Relaxed crystal structures

Er6NiI10 (P-1), relaxed in r2SCAN+rVV10:
{"group": "P-1", "cell": {"a": 7.513, "b": 9.428, "c": 9.436, "alpha": 107.39, "beta": 97.07, "gamma": 104.98}, "sites": [["Er", "2i", 0.0284, 0.7189, 0.9155], ["Er", "2i", 0.111, 0.0386, 0.7626], ["Er", "2i", 0.3423, 0.1224, 0.1622], ["Ni", "1a", 0, 0, 0], ["I", "2i", 0.0871, 0.3743, 0.8148], ["I", "2i", 0.2184, 0.7362, 0.6461], ["I", "2i", 0.2667, 0.0907, 0.4679], ["I", "2i", 0.3607, 0.4592, 0.2769], ["I", "2i", 0.4521, 0.8104, 0.0949]]}

Er6PtI10 (P-1), relaxed in r2SCAN+rVV10:
{"group": "P-1", "cell": {"a": 7.548, "b": 9.501, "c": 9.519, "alpha": 107.47, "beta": 97.09, "gamma": 105.01}, "sites": [["Er", "2i", 0.0272, 0.7107, 0.9123], ["Er", "2i", 0.1139, 0.0391, 0.756], ["Er", "2i", 0.3523, 0.1275, 0.1672], ["Pt", "1a", 0, 0, 0], ["I", "2i", 0.0879, 0.3744, 0.8157], ["I", "2i", 0.2148, 0.7342, 0.6438], ["I", "2i", 0.2676, 0.0904, 0.468], ["I", "2i", 0.3633, 0.461, 0.277], ["I", "2i", 0.4517, 0.8122, 0.0941]]}

Er6PtBr10 (P-1), relaxed in r2SCAN+rVV10:
{"group": "P-1", "cell": {"a": 7.154, "b": 8.974, "c": 8.998, "alpha": 108.47, "beta": 97.15, "gamma": 105.96}, "sites": [["Er", "2i", 0.0221, 0.6938, 0.9021], ["Er", "2i", 0.1242, 0.0426, 0.7476], ["Er", "2i", 0.3703, 0.1413, 0.1818], ["Pt", "1a", 0, 0, 0], ["Br", "2i", 0.0893, 0.3723, 0.8209], ["Br", "2i", 0.2049, 0.7311, 0.6398], ["Br", "2i", 0.2647, 0.0859, 0.4647], ["Br", "2i", 0.3712, 0.468, 0.2772], ["Br", "2i", 0.4489, 0.8179, 0.0889]]}

Er6PtCl10 (P-1), relaxed in r2SCAN+rVV10:
{"group": "P-1", "cell": {"a": 6.914, "b": 8.652, "c": 8.657, "alpha": 109.98, "beta": 96.88, "gamma": 107.22}, "sites": [["Er", "2i", 0.0149, 0.6797, 0.8891], ["Er", "2i", 0.1366, 0.0493, 0.745], ["Er", "2i", 0.3826, 0.1525, 0.197], ["Pt", "1a", 0, 0, 0], ["Cl", "2i", 0.096, 0.3732, 0.832], ["Cl", "2i", 0.1972, 0.7305, 0.636], ["Cl", "2i", 0.2578, 0.0764, 0.4589], ["Cl", "2i", 0.3791, 0.475, 0.2841], ["Cl", "2i", 0.4443, 0.8229, 0.0802]]}

Y6PtCl10 (P-1), relaxed in r2SCAN+rVV10:
{"group": "P-1", "cell": {"a": 7, "b": 8.763, "c": 8.754, "alpha": 110.45, "beta": 96.9, "gamma": 107.5}, "sites": [["Y", "2i", 0.0141, 0.6771, 0.8867], ["Y", "2i", 0.1385, 0.0501, 0.7445], ["Y", "2i", 0.3858, 0.1546, 0.2002], ["Pt", "1a", 0, 0, 0], ["Cl", "2i", 0.0972, 0.3727, 0.8339], ["Cl", "2i", 0.1934, 0.7293, 0.6333], ["Cl", "2i", 0.258, 0.0752, 0.4583], ["Cl", "2i", 0.3824, 0.4777, 0.2864], ["Cl", "2i", 0.443, 0.8237, 0.0779]]}

PtSc6Cl10 (P-1), relaxed in HSEsol:
{"group": "P-1", "cell": {"a": 6.536, "b": 8.235, "c": 8.279, "alpha": 107.68, "beta": 96.58, "gamma": 104.63}, "sites": [["Sc", "2i", 0.0314, 0.6891, 0.9009], ["Sc", "2i", 0.1334, 0.05, 0.7435], ["Sc", "2i", 0.3727, 0.1406, 0.1853], ["Pt", "1a", 0, 0, 0], ["Cl", "2i", 0.0898, 0.3724, 0.8303], ["Cl", "2i", 0.219, 0.7454, 0.6534], ["Cl", "2i", 0.2468, 0.0803, 0.4552], ["Cl", "2i", 0.3444, 0.4484, 0.2736], ["Cl", "2i", 0.4551, 0.8242, 0.0856]]}

PtSc6Cl10 (P-1), no spin, relaxed in r2SCAN+rVV10:
{"group": "P-1", "cell": {"a": 6.529, "b": 8.247, "c": 8.277, "alpha": 108.35, "beta": 97, "gamma": 105.54}, "sites": [["Sc", "2i", 0.0245, 0.6838, 0.8981], ["Sc", "2i", 0.1321, 0.0472, 0.7402], ["Sc", "2i", 0.382, 0.1474, 0.1901], ["Pt", "1a", 0, 0, 0], ["Cl", "2i", 0.0909, 0.3703, 0.8267], ["Cl", "2i", 0.2025, 0.7352, 0.6434], ["Cl", "2i", 0.2584, 0.0839, 0.4587], ["Cl", "2i", 0.3611, 0.4599, 0.277], ["Cl", "2i", 0.4513, 0.8223, 0.0859]]}

Er6PdCl10 (P-1), relaxed in r2SCAN+rVV10:
{"group": "P-1", "cell": {"a": 6.902, "b": 8.636, "c": 8.633, "alpha": 109.99, "beta": 96.89, "gamma": 107.14}, "sites": [["Er", "2i", 0.0158, 0.68, 0.8897], ["Er", "2i", 0.1358, 0.0481, 0.7446], ["Er", "2i", 0.3822, 0.1526, 0.1968], ["Pd", "1a", 0, 0, 0], ["Cl", "2i", 0.0946, 0.3725, 0.8304], ["Cl", "2i", 0.1979, 0.7296, 0.6356], ["Cl", "2i", 0.259, 0.0752, 0.4594], ["Cl", "2i", 0.3792, 0.4753, 0.2825], ["Cl", "2i", 0.4442, 0.8227, 0.0808]]}
